Relaxed structures: P-62m Pd2Si(0001) on P63/mmc AlTi4N3(0001)

3 cells of Pd2Si(0001) on 13 of AlTi4N3(0001), with [1-100] along [7-5-20]; the film is strained by −4.1% and −4.1% in the plane and +6.8% along its normal. The learned potential PET-MAD placed the film on the substrate, for up to three pairs of terminations. DFT then relaxed up to 6 Å on each side of the interface, with the rest of the substrate held and the rest of the film rigid, and the same atoms of each slab alone.

The interface (13 Al, 39 N, 72 Pd, 36 Si and 52 Ti atoms), relaxed in r2SCAN+rVV10:
212
Lattice="-2.9785 10.3178 0 -7.4462 -7.7383 0 0 0 38.4" pbc="T T F"
Al -7.45 -4.304 6.835
Al -4.472 -4.304 6.835
Al -8.939 -1.724 6.835
Al -5.961 -1.724 6.835
Al -2.982 -1.724 6.835
Al -7.45 0.855 6.835
Al -4.472 0.855 6.835
Al -1.493 0.855 6.835
Al -8.939 3.435 6.835
Al -5.961 3.435 6.835
Al -2.982 3.435 6.835
Al -4.472 6.014 6.835
Al -2.982 8.594 6.835
Ti -5.961 -5.16 9.057
Ti -7.45 -2.581 9.057
Ti -4.472 -2.581 9.057
Ti -8.94 -0.001 9.057
Ti -5.961 -0.001 9.057
Ti -2.983 -0.001 9.057
Ti -0.004 -0.001 9.057
Ti -7.45 2.578 9.057
Ti -4.472 2.578 9.057
Ti -1.494 2.578 9.057
Ti -5.961 5.157 9.057
Ti -2.983 5.157 9.057
Ti -4.472 7.737 9.057
N -7.45 -6.019 10.209
N -5.961 -3.44 10.209
N -7.45 -0.861 10.209
N -4.471 -0.861 10.209
N -1.493 -0.861 10.209
N -8.939 1.719 10.209
N -5.961 1.719 10.209
N -2.982 1.719 10.209
N -7.45 4.298 10.209
N -4.471 4.298 10.209
N -1.493 4.298 10.209
N -5.961 6.878 10.209
N -2.982 6.878 10.209
Ti -7.453 -4.3 11.405
Ti -4.474 -4.3 11.405
Ti -8.942 -1.721 11.405
Ti -5.964 -1.721 11.405
Ti -2.985 -1.721 11.405
Ti -7.453 0.859 11.405
Ti -4.474 0.859 11.405
Ti -1.496 0.859 11.405
Ti -8.942 3.438 11.405
Ti -5.964 3.438 11.405
Ti -2.985 3.438 11.405
Ti -4.474 6.018 11.405
Ti -2.985 8.597 11.405
N -7.438 -2.587 12.635
N -8.939 0.015 12.635
N -5.95 0.005 12.648
N -2.983 0.001 12.649
N -1.494 2.569 12.649
N -2.996 5.153 12.635
N -4.482 7.746 12.649
N -5.953 -5.167 12.665
N -4.466 -2.585 12.652
N -0.002 0.01 12.651
N -7.448 2.591 12.663
N -4.482 2.576 12.651
N -5.973 5.157 12.664
Ti -7.447 -6.013 13.925
Ti -5.94 -3.449 13.914
Ti -7.455 -0.855 13.865
Ti -4.463 -0.872 13.914
Ti -1.488 -0.843 13.914
Ti -8.942 1.743 13.911
Ti -5.967 1.722 13.924
Ti -3 1.718 13.913
Ti -4.492 4.289 13.911
Ti -1.49 4.301 13.864
Ti -5.962 6.873 13.923
Ti -2.983 6.873 13.864
Ti -7.453 4.297 13.976
N -8.938 -1.714 15.05
N -7.443 -4.291 15.114
N -5.928 -1.744 15.076
N -2.961 -1.717 15.134
N -4.48 0.847 15.134
N -7.454 0.87 15.114
N -1.501 0.882 15.136
N -3.019 3.429 15.069
N -4.473 6.013 15.111
N -2.972 8.641 15.075
N -4.452 -4.311 15.176
N -5.983 3.435 15.176
N -8.933 3.468 15.178
Ti -7.443 -2.535 16.139
Ti -8.968 -0.003 16.141
Ti -2.952 5.144 16.137
Ti -5.967 -0.06 16.202
Ti -1.546 2.634 16.205
Ti -4.404 7.768 16.198
Ti -7.45 -7.692 16.296
Ti -4.431 -2.584 16.297
Ti -2.979 0.009 16.282
Ti -4.494 2.564 16.293
Ti -5.99 -5.101 16.358
Ti -7.466 2.538 16.355
Ti -5.906 5.173 16.354
Si -7.86 -5.648 18.447
Pd -8.39 -3.297 18.413
Si -6.02 -2.627 18.375
Pd -7.836 -0.474 18.41
Si -6.084 1.18 18.449
Si -9.618 1.251 18.39
Si -3.702 3.936 18.371
Pd -3.095 6.338 18.404
Si -5.404 7.034 18.445
Pd -1.675 -1.043 18.497
Pd -4.546 -0.618 18.511
Pd -2.734 1.642 18.502
Pd -4.437 -4.415 18.561
Pd -8.84 3.517 18.555
Pd -6.056 3.485 18.559
Pd -6.574 -4.528 20.325
Pd -7.712 1.727 20.327
Pd -5.071 5.365 20.325
Si -8.934 -1.73 20.363
Si -2.977 -0.005 20.381
Si -7.443 4.295 20.404
Pd -3.486 -2.39 20.459
Pd -6.415 -1.51 20.494
Pd -0.643 0.714 20.457
Pd -4.778 1.647 20.458
Pd -2.544 3.717 20.494
Pd -2.972 8.063 20.5
Si -7.941 -5.264 22.313
Pd -7.876 -2.951 22.305
Pd -1.796 -1.104 22.331
Pd -4.519 -0.487 22.321
Pd -8.41 -0.201 22.3
Si -6.375 0.894 22.308
Pd -2.618 1.564 22.32
Pd -6.233 3.24 22.268
Pd -8.958 3.764 22.265
Pd -3.072 5.701 22.31
Pd -7.137 5.865 22.269
Si -5.041 6.911 22.328
Si -9.877 1.654 22.447
Si -3.948 3.498 22.449
Si -5.532 -2.612 22.451
Pd -6.244 -4.306 24.174
Pd -3.585 -2.409 24.174
Si -8.934 -1.729 24.174
Pd -6.554 -1.049 24.173
Si -2.977 -0.009 24.174
Pd -0.597 0.671 24.173
Pd -4.755 1.713 24.174
Pd -8.053 1.89 24.174
Pd -2.096 3.61 24.174
Si -7.445 4.29 24.174
Pd -5.065 4.97 24.173
Pd -3.265 7.731 24.174
Si -7.941 -5.168 26.04
Pd -7.773 -2.846 26.038
Si -5.46 -2.588 26.041
Pd -1.817 -1.127 26.038
Pd -4.526 -0.455 26.039
Pd -8.547 -0.163 26.037
Si -6.452 0.851 26.04
Pd -2.59 1.557 26.037
Si -9.928 1.711 26.041
Pd -6.284 3.172 26.038
Si -3.971 3.431 26.041
Pd -8.993 3.844 26.039
Pd -3.037 5.564 26.039
Pd -7.058 5.856 26.037
Si -4.963 6.87 26.04
Pd -6.256 -4.306 27.872
Pd -3.581 -2.416 27.871
Si -8.934 -1.728 27.88
Pd -6.549 -1.038 27.872
Si -2.977 -0.009 27.88
Pd -0.592 0.682 27.872
Pd -4.767 1.712 27.872
Pd -8.049 1.883 27.871
Pd -2.092 3.603 27.871
Si -7.445 4.29 27.88
Pd -5.06 4.981 27.872
Pd -3.278 7.731 27.872
Pd -7.769 -2.853 29.711
Pd -1.812 -1.133 29.711
Pd -4.535 -0.452 29.71
Pd -8.541 -0.155 29.71
Pd -2.584 1.564 29.71
Pd -6.28 3.166 29.711
Pd -9.002 3.847 29.71
Pd -3.045 5.566 29.71
Pd -7.052 5.863 29.71
Si -7.942 -5.167 29.94
Si -5.459 -2.587 29.907
Si -6.452 0.852 29.94
Si -9.927 1.712 29.907
Si -3.97 3.432 29.907
Si -4.963 6.87 29.94
Pd -6.2 -4.344 31.501
Pd -3.568 -2.349 31.501
Pd -6.611 -1.068 31.504
Pd -0.654 0.651 31.504
Pd -4.711 1.675 31.501
Pd -8.035 1.95 31.501
Pd -2.078 3.67 31.501
Pd -5.122 4.95 31.504
Pd -3.221 7.694 31.501
Si -8.935 -1.727 31.632
Si -2.978 -0.008 31.632
Si -7.445 4.291 31.632

The strained slab of P-62m Pd2Si(0001) alone (72 Pd and 36 Si atoms), relaxed in r2SCAN+rVV10:
108
Lattice="-2.9785 10.3178 0 -7.4462 -7.7383 0 0 0 26.88" pbc="T T F"
Pd -7.75 -2.875 6.92
Pd -1.793 -1.156 6.92
Pd -4.56 -0.469 6.92
Pd -8.539 -0.136 6.918
Pd -2.582 1.584 6.918
Pd -6.261 3.143 6.92
Pd -9.028 3.83 6.92
Pd -3.071 5.55 6.92
Pd -7.05 5.883 6.918
Si -7.945 -5.175 7.166
Si -5.46 -2.596 7.158
Si -6.456 0.844 7.166
Si -9.927 1.703 7.158
Si -3.971 3.422 7.158
Si -4.966 6.862 7.166
Si -8.933 -1.727 8.729
Si -2.977 -0.008 8.729
Si -7.444 4.291 8.729
Pd -6.245 -4.326 8.782
Pd -3.571 -2.391 8.784
Pd -6.566 -1.058 8.782
Pd -0.609 0.662 8.782
Pd -4.756 1.693 8.782
Pd -8.038 1.908 8.784
Pd -2.081 3.628 8.784
Pd -5.076 4.961 8.782
Pd -3.267 7.711 8.782
Pd -7.775 -2.85 10.628
Pd -1.818 -1.13 10.628
Pd -4.527 -0.455 10.627
Pd -8.544 -0.163 10.626
Pd -2.587 1.557 10.626
Pd -6.285 3.169 10.628
Pd -8.994 3.844 10.627
Pd -3.037 5.564 10.627
Pd -7.055 5.856 10.626
Si -7.944 -5.171 10.748
Si -5.459 -2.593 10.736
Si -6.454 0.847 10.748
Si -9.927 1.706 10.736
Si -3.97 3.426 10.736
Si -4.965 6.866 10.748
Pd -6.243 -4.307 12.504
Pd -3.584 -2.41 12.503
Si -8.933 -1.73 12.503
Pd -6.553 -1.05 12.503
Si -2.977 -0.01 12.503
Pd -0.596 0.67 12.503
Pd -4.754 1.711 12.504
Pd -8.052 1.889 12.503
Pd -2.095 3.609 12.503
Si -7.444 4.289 12.503
Pd -5.064 4.969 12.503
Pd -3.264 7.73 12.504
Si -7.94 -5.169 14.369
Pd -7.773 -2.848 14.367
Si -5.459 -2.589 14.37
Pd -1.816 -1.128 14.367
Pd -4.525 -0.456 14.368
Pd -8.546 -0.164 14.367
Si -6.451 0.849 14.369
Pd -2.589 1.555 14.367
Si -9.927 1.71 14.37
Pd -6.283 3.171 14.367
Si -3.97 3.429 14.37
Pd -8.993 3.843 14.368
Pd -3.036 5.562 14.368
Pd -7.057 5.854 14.367
Si -4.962 6.868 14.369
Pd -6.255 -4.308 16.202
Pd -3.58 -2.417 16.2
Si -8.933 -1.73 16.209
Pd -6.548 -1.039 16.202
Si -2.976 -0.01 16.209
Pd -0.591 0.68 16.202
Pd -4.766 1.711 16.202
Pd -8.048 1.882 16.2
Pd -2.091 3.601 16.2
Si -7.444 4.289 16.209
Pd -5.059 4.979 16.202
Pd -3.277 7.729 16.202
Pd -7.768 -2.855 18.04
Pd -1.811 -1.135 18.04
Pd -4.534 -0.454 18.04
Pd -8.54 -0.157 18.04
Pd -2.583 1.563 18.04
Pd -6.279 3.164 18.04
Pd -9.001 3.845 18.04
Pd -3.044 5.565 18.04
Pd -7.051 5.862 18.04
Si -5.458 -2.588 18.237
Si -9.926 1.711 18.237
Si -3.969 3.43 18.237
Si -7.941 -5.168 18.269
Si -6.451 0.85 18.269
Si -4.962 6.869 18.269
Pd -6.199 -4.345 19.83
Pd -3.567 -2.351 19.83
Pd -6.61 -1.07 19.833
Pd -0.653 0.65 19.833
Pd -4.71 1.673 19.83
Pd -8.035 1.948 19.83
Pd -2.078 3.668 19.83
Pd -5.121 4.949 19.833
Pd -3.221 7.692 19.83
Si -8.934 -1.729 19.961
Si -2.977 -0.009 19.961
Si -7.444 4.29 19.961

The interface (13 Al, 39 N, 72 Pd, 36 Si and 52 Ti atoms), relaxed in r2SCAN+rVV10:
212
Lattice="-2.9785 10.3178 0 -7.4462 -7.7383 0 0 0 38.4" pbc="T T F"
Al -7.45 -4.304 6.894
Al -4.472 -4.304 6.894
Al -8.939 -1.724 6.894
Al -5.961 -1.724 6.894
Al -2.982 -1.724 6.894
Al -7.45 0.855 6.894
Al -4.472 0.855 6.894
Al -1.493 0.855 6.894
Al -8.939 3.435 6.894
Al -5.961 3.435 6.894
Al -2.982 3.435 6.894
Al -4.472 6.014 6.894
Al -2.982 8.594 6.894
Ti -5.961 -5.16 9.116
Ti -7.45 -2.581 9.116
Ti -4.472 -2.581 9.116
Ti -8.94 -0.001 9.116
Ti -5.961 -0.001 9.116
Ti -2.983 -0.001 9.116
Ti -0.004 -0.001 9.116
Ti -7.45 2.578 9.116
Ti -4.472 2.578 9.116
Ti -1.494 2.578 9.116
Ti -5.961 5.157 9.116
Ti -2.983 5.157 9.116
Ti -4.472 7.737 9.116
N -7.45 -6.019 10.268
N -5.961 -3.44 10.268
N -7.45 -0.861 10.268
N -4.471 -0.861 10.268
N -1.493 -0.861 10.268
N -8.939 1.719 10.268
N -5.961 1.719 10.268
N -2.982 1.719 10.268
N -7.45 4.298 10.268
N -4.471 4.298 10.268
N -1.493 4.298 10.268
N -5.961 6.878 10.268
N -2.982 6.878 10.268
Ti -7.453 -4.3 11.464
Ti -4.474 -4.3 11.464
Ti -8.942 -1.721 11.464
Ti -5.964 -1.721 11.464
Ti -2.985 -1.721 11.464
Ti -7.453 0.859 11.464
Ti -4.474 0.859 11.464
Ti -1.496 0.859 11.464
Ti -8.942 3.438 11.464
Ti -5.964 3.438 11.464
Ti -2.985 3.438 11.464
Ti -4.474 6.018 11.464
Ti -2.985 8.597 11.464
N -5.963 -5.15 12.709
N -7.446 -2.579 12.71
N -4.463 -2.577 12.724
N -8.942 -0.008 12.707
N -5.954 0.002 12.707
N -2.976 -0.001 12.71
N -0.009 -0.003 12.71
N -7.458 2.586 12.706
N -4.474 2.585 12.709
N -1.495 2.581 12.701
N -5.969 5.167 12.722
N -2.989 5.154 12.709
N -4.476 7.73 12.723
Ti -7.46 -6.025 13.962
Ti -5.949 -3.433 13.986
Ti -7.437 -0.861 13.956
Ti -4.464 -0.856 13.967
Ti -1.499 -0.877 13.987
Ti -8.95 1.707 13.955
Ti -5.969 1.736 13.956
Ti -2.985 1.731 13.964
Ti -7.46 4.306 13.964
Ti -4.486 4.31 13.984
Ti -1.487 4.297 13.962
Ti -5.962 6.879 14.004
Ti -2.988 6.869 13.967
N -8.923 -1.741 15.149
N -7.449 0.865 15.126
N -8.968 3.442 15.147
N -7.467 -4.284 15.169
N -4.49 -4.263 15.217
N -5.933 -1.693 15.178
N -2.943 -1.714 15.22
N -4.457 0.89 15.15
N -1.473 0.875 15.169
N -2.982 3.422 15.17
N -5.994 3.455 15.176
N -4.489 5.989 15.219
N -2.977 8.568 15.178
Ti -6.015 -5.153 16.285
Ti -7.423 -2.553 16.312
Ti -8.889 -0.043 16.273
Ti -5.941 0.077 16.273
Ti -2.95 0.064 16.29
Ti -7.516 2.575 16.274
Ti -4.5 2.603 16.315
Ti -1.488 2.591 16.342
Ti -2.949 5.115 16.287
Ti -2.975 10.294 16.311
Ti -4.439 -2.479 16.387
Ti -6.048 5.15 16.384
Ti -4.409 7.674 16.385
Pd -5.334 -3.811 18.484
Pd -8.359 -3.542 18.545
Pd -6.476 -1.284 18.456
Pd -2.139 -1.208 18.487
Si -4.298 -0.042 18.465
Pd -9.809 1.088 18.456
Pd -0.391 1.268 18.54
Pd -6.086 2.789 18.456
Si -8.255 4.055 18.466
Pd -4.454 5.038 18.484
Si -2.358 6.32 18.464
Si -7.456 0.866 18.598
Pd -3.198 2.266 18.557
Si -5.96 6.883 18.669
Pd -4.269 -1.79 20.282
Pd -6.742 4.949 20.282
Pd -3.885 7.17 20.288
Pd -8.391 -0.986 20.378
Pd -5.376 0.973 20.372
Pd -8.578 2.599 20.372
Pd -6.62 -4.964 20.511
Si -6.511 -2.584 20.528
Pd -2.48 0.473 20.527
Si -4.93 3.401 20.519
Pd -2.819 4.493 20.517
Si -3.455 9.511 20.539
Si -1.493 2.583 20.598
Si -4.048 -0.089 22.212
Si -8.332 4.286 22.209
Si -2.528 6.123 22.213
Pd -4.891 -3.621 22.308
Pd -8.121 -3.333 22.277
Pd -2.191 -1.706 22.315
Pd -6.334 -0.842 22.291
Pd -9.492 0.745 22.294
Pd -0.327 0.98 22.28
Pd -3.481 2.374 22.279
Pd -6.52 2.695 22.287
Pd -4.857 5.33 22.309
Pd -6.627 -4.898 24.133
Si -6.457 -2.576 24.135
Pd -4.363 -1.561 24.134
Pd -8.384 -1.27 24.134
Pd -2.427 0.449 24.134
Si -7.451 0.863 24.136
Pd -5.138 1.121 24.133
Si -1.494 2.582 24.136
Pd -8.831 2.738 24.134
Si -4.968 3.443 24.135
Pd -2.874 4.458 24.134
Pd -6.894 4.748 24.134
Si -5.962 6.881 24.136
Pd -3.648 7.14 24.133
Si -3.478 9.461 24.135
Pd -4.863 -3.614 25.997
Pd -8.158 -3.442 25.997
Pd -2.201 -1.723 25.997
Pd -6.355 -0.675 25.998
Si -3.975 0.003 25.997
Pd -9.331 0.685 25.997
Pd -0.398 1.044 25.998
Pd -3.374 2.404 25.997
Pd -6.668 2.576 25.997
Si -8.443 4.302 25.997
Pd -4.865 5.343 25.998
Si -2.486 6.022 25.997
Si -6.459 -2.576 27.783
Si -7.451 0.864 27.792
Si -1.494 2.584 27.792
Si -4.97 3.443 27.783
Si -5.962 6.883 27.792
Si -3.48 9.461 27.783
Pd -6.625 -4.897 27.859
Pd -4.366 -1.56 27.861
Pd -8.385 -1.27 27.86
Pd -2.428 0.449 27.86
Pd -5.136 1.122 27.859
Pd -8.834 2.739 27.861
Pd -2.877 4.459 27.861
Pd -6.895 4.748 27.86
Pd -3.647 7.14 27.859
Pd -4.878 -3.634 29.705
Pd -8.167 -3.421 29.703
Pd -2.21 -1.701 29.703
Pd -6.333 -0.677 29.705
Pd -9.346 0.665 29.705
Pd -0.376 1.043 29.705
Pd -3.389 2.385 29.705
Pd -6.678 2.598 29.703
Pd -4.844 5.342 29.705
Si -3.976 0.003 29.774
Si -8.444 4.302 29.774
Si -2.487 6.022 29.774
Si -6.461 -2.576 31.313
Si -7.451 0.86 31.314
Si -1.494 2.58 31.314
Si -4.971 3.443 31.313
Si -5.962 6.879 31.314
Si -3.482 9.461 31.313
Pd -6.65 -4.877 31.582
Pd -4.371 -1.595 31.58
Pd -8.356 -1.262 31.581
Pd -2.399 0.458 31.581
Pd -5.161 1.142 31.582
Pd -8.839 2.704 31.58
Pd -2.882 4.424 31.58
Pd -6.867 4.757 31.581
Pd -3.672 7.16 31.582

The strained slab of P-62m Pd2Si(0001) alone (72 Pd and 36 Si atoms), relaxed in r2SCAN+rVV10:
108
Lattice="-2.9785 10.3178 0 -7.4462 -7.7383 0 0 0 26.88" pbc="T T F"
Pd -5.187 -3.674 6.901
Pd -2.066 -1.43 6.896
Si -3.989 0.029 6.919
Si -8.475 4.259 6.921
Pd -4.672 5.066 6.901
Si -2.447 5.994 6.928
Pd -8.167 -3.407 7.081
Pd -6.296 -0.736 7.057
Pd -9.406 0.628 7.065
Pd -0.355 1.023 7.083
Pd -3.411 2.349 7.088
Pd -6.65 2.655 7.057
Si -5.962 6.869 7.656
Si -7.457 0.85 8.574
Si -1.495 2.566 8.648
Si -6.448 -2.555 8.741
Pd -4.235 -1.73 8.745
Si -4.997 3.419 8.746
Pd -6.827 4.925 8.749
Pd -3.844 7.089 8.742
Si -3.454 9.427 8.743
Pd -8.417 -1.253 8.843
Pd -5.155 1.058 8.838
Pd -8.785 2.738 8.841
Pd -6.638 -4.899 8.871
Pd -2.417 0.437 8.873
Pd -2.875 4.424 8.88
Pd -6.322 -0.756 10.649
Si -3.968 -0.075 10.643
Pd -9.425 0.67 10.649
Pd -6.61 2.65 10.648
Si -8.402 4.328 10.645
Si -2.547 6.025 10.644
Pd -4.944 -3.588 10.705
Pd -8.142 -3.408 10.698
Pd -2.112 -1.678 10.708
Pd -0.376 1.023 10.693
Pd -3.412 2.364 10.694
Pd -4.871 5.239 10.709
Pd -6.629 -4.912 12.519
Si -6.459 -2.591 12.522
Pd -4.365 -1.576 12.521
Pd -8.386 -1.285 12.52
Pd -2.429 0.435 12.52
Si -7.453 0.848 12.523
Pd -5.14 1.106 12.519
Si -1.496 2.567 12.523
Pd -8.833 2.723 12.521
Si -4.97 3.428 12.522
Pd -2.876 4.443 12.521
Pd -6.896 4.734 12.52
Si -5.964 6.867 12.523
Pd -3.65 7.125 12.519
Si -3.48 9.447 12.522
Pd -4.865 -3.629 14.383
Pd -8.16 -3.457 14.384
Pd -2.203 -1.738 14.384
Pd -6.357 -0.69 14.385
Si -3.977 -0.012 14.384
Pd -9.333 0.67 14.383
Pd -0.4 1.03 14.385
Pd -3.376 2.39 14.383
Pd -6.67 2.561 14.384
Si -8.445 4.287 14.384
Pd -4.867 5.329 14.385
Si -2.488 6.007 14.384
Pd -6.627 -4.912 16.246
Si -6.461 -2.591 16.169
Pd -4.368 -1.575 16.247
Pd -8.387 -1.285 16.247
Pd -2.43 0.434 16.247
Si -7.453 0.85 16.178
Pd -5.138 1.107 16.246
Si -1.496 2.569 16.178
Pd -8.836 2.724 16.247
Si -4.972 3.428 16.169
Pd -2.879 4.444 16.247
Pd -6.897 4.734 16.247
Si -5.964 6.868 16.178
Pd -3.649 7.126 16.246
Si -3.482 9.447 16.169
Pd -4.88 -3.648 18.092
Pd -8.169 -3.435 18.09
Pd -2.212 -1.716 18.09
Pd -6.335 -0.691 18.092
Pd -9.348 0.651 18.092
Pd -0.378 1.028 18.092
Pd -3.391 2.37 18.092
Pd -6.68 2.583 18.09
Pd -4.846 5.327 18.092
Si -3.978 -0.012 18.161
Si -8.446 4.288 18.161
Si -2.489 6.007 18.161
Si -6.463 -2.591 19.7
Si -7.453 0.845 19.7
Si -1.496 2.565 19.7
Si -4.973 3.428 19.7
Si -5.964 6.864 19.7
Si -3.484 9.447 19.7
Pd -6.652 -4.892 19.968
Pd -4.373 -1.609 19.966
Pd -8.358 -1.276 19.967
Pd -2.401 0.443 19.967
Pd -5.163 1.127 19.968
Pd -8.841 2.689 19.966
Pd -2.884 4.409 19.966
Pd -6.869 4.742 19.967
Pd -3.674 7.146 19.968
